Relaxed crystal structures

Cu2ZnSiO4 (I-42m), relaxed in r2SCAN:
{"group": "I-42m", "cell": {"a": 4.34, "c": 9.448}, "sites": [["Zn", "2a", 0, 0, 0], ["Si", "2b", 0, 0, 0.5], ["Cu", "4d", 0, 0.5, 0.25], ["O", "8i", 0.2818, 0.2818, 0.1]]}

Zn3CrN4 (I-42m), relaxed in r2SCAN:
{"group": "I-42m", "cell": {"a": 4.514, "c": 8.822}, "sites": [["Cr", "2a", 0, 0, 0], ["Zn", "2b", 0, 0, 0.5], ["Zn", "4d", 0, 0.5, 0.25], ["N", "8i", 0.2232, 0.2232, 0.114]]}

Zn4O2NF (I-4), relaxed in r2SCAN:
{"group": "I-4", "cell": {"a": 4.676, "c": 9.082}, "sites": [["O", "2a", 0, 0, 0], ["N", "2b", 0, 0, 0.5], ["O", "2c", 0, 0.5, 0.25], ["F", "2d", 0, 0.5, 0.75], ["Zn", "8g", 0.2344, 0.2783, 0.1113]]}

Zn2GaSbN4 (I-4), relaxed in r2SCAN:
{"group": "I-4", "cell": {"a": 4.655, "c": 9.19}, "sites": [["Zn", "2a", 0, 0, 0], ["Sb", "2b", 0, 0, 0.5], ["Zn", "2c", 0, 0.5, 0.25], ["Ga", "2d", 0, 0.5, 0.75], ["N", "8g", 0.2631, 0.2454, 0.1274]]}

Zn2InSbN4 (I-4), relaxed in r2SCAN:
{"group": "I-4", "cell": {"a": 4.744, "c": 9.597}, "sites": [["Zn", "2a", 0, 0, 0], ["Sb", "2b", 0, 0, 0.5], ["Zn", "2c", 0, 0.5, 0.25], ["In", "2d", 0, 0.5, 0.75], ["N", "8g", 0.2455, 0.2648, 0.1195]]}

Zn2SbN3 (Imm2), relaxed in r2SCAN:
{"group": "Imm2", "cell": {"a": 3.321, "b": 9.98, "c": 4.665}, "sites": [["Sb", "2a", 0, 0, 0], ["Zn", "4d", 0, 0.327, 0.0213], ["N", "2b", 0, 0.5, 0.7592], ["N", "4d", 0, 0.1646, 0.7668]]}

Cd3ZnO4 (R-3m), relaxed in r2SCAN:
{"group": "R-3m", "cell": {"a": 3.241, "c": 32.074}, "sites": [["Zn", "3a", 0, 0, 0], ["Cd", "3b", 0, 0, 0.5], ["Cd", "6c", 0, 0, 0.2536], ["O", "6c", 0, 0, 0.3689], ["O", "6c", 0, 0, 0.1232]]}

CdZn3O4 (I-42m), relaxed in r2SCAN:
{"group": "I-42m", "cell": {"a": 4.7, "c": 9.254}, "sites": [["Cd", "2a", 0, 0, 0], ["Zn", "2b", 0, 0, 0.5], ["Zn", "4d", 0, 0.5, 0.25], ["O", "8i", 0.2701, 0.2701, 0.1342]]}

CdZn2CrN4 (I-4), relaxed in r2SCAN:
{"group": "I-4", "cell": {"a": 4.602, "c": 9.193}, "sites": [["Zn", "2a", 0, 0, 0], ["Cr", "2b", 0, 0, 0.5], ["Zn", "2c", 0, 0.5, 0.25], ["Cd", "2d", 0, 0.5, 0.75], ["N", "8g", 0.2576, 0.2984, 0.1059]]}

Zn4O2NF (Pc), relaxed in r2SCAN:
{"group": "Pn", "cell": {"a": 6.626, "b": 5.662, "c": 5.305, "beta": 89.87}, "sites": [["N", "2a", 0, 0.1652, 0], ["O", "2a", -0.0009, 0.8185, 0.4991], ["F", "2a", 0.2493, 0.3343, 0.4966], ["O", "2a", 0.752, 0.3316, 0.4996], ["Zn", "2a", 0.9777, 0.1453, 0.3593], ["Zn", "2a", 0.0224, 0.8526, 0.8678], ["Zn", "2a", 0.2401, 0.3336, 0.919], ["Zn", "2a", 0.7581, 0.2996, 0.8699]]}

Zn4O2NF (Cmcm), relaxed in r2SCAN:
{"group": "Cmcm", "cell": {"a": 7.984, "b": 8.11, "c": 6.473}, "sites": [["N", "4c", 0, 0.3281, 0.25], ["F", "4c", 0, 0.7069, 0.25], ["O", "8e", 0.1766, 0, 0], ["Zn", "8g", 0.1912, 0.4662, 0.25], ["Zn", "8f", 0, 0.1742, 0.0295]]}

Zn4O2NF (P21/m), relaxed in r2SCAN:
{"group": "P2_1/m", "cell": {"a": 5.755, "b": 6.465, "c": 5.659, "beta": 89.49}, "sites": [["N", "2e", 0.3291, 0.25, 0.3324], ["F", "2e", 0.7648, 0.25, 0.6686], ["O", "4f", 0.1771, -0.004, 0.8264], ["Zn", "2e", 0.6576, 0.25, 0.2899], ["Zn", "2e", 0.2475, 0.25, 0.6563], ["Zn", "4f", 0.173, 0.0317, 0.175]]}
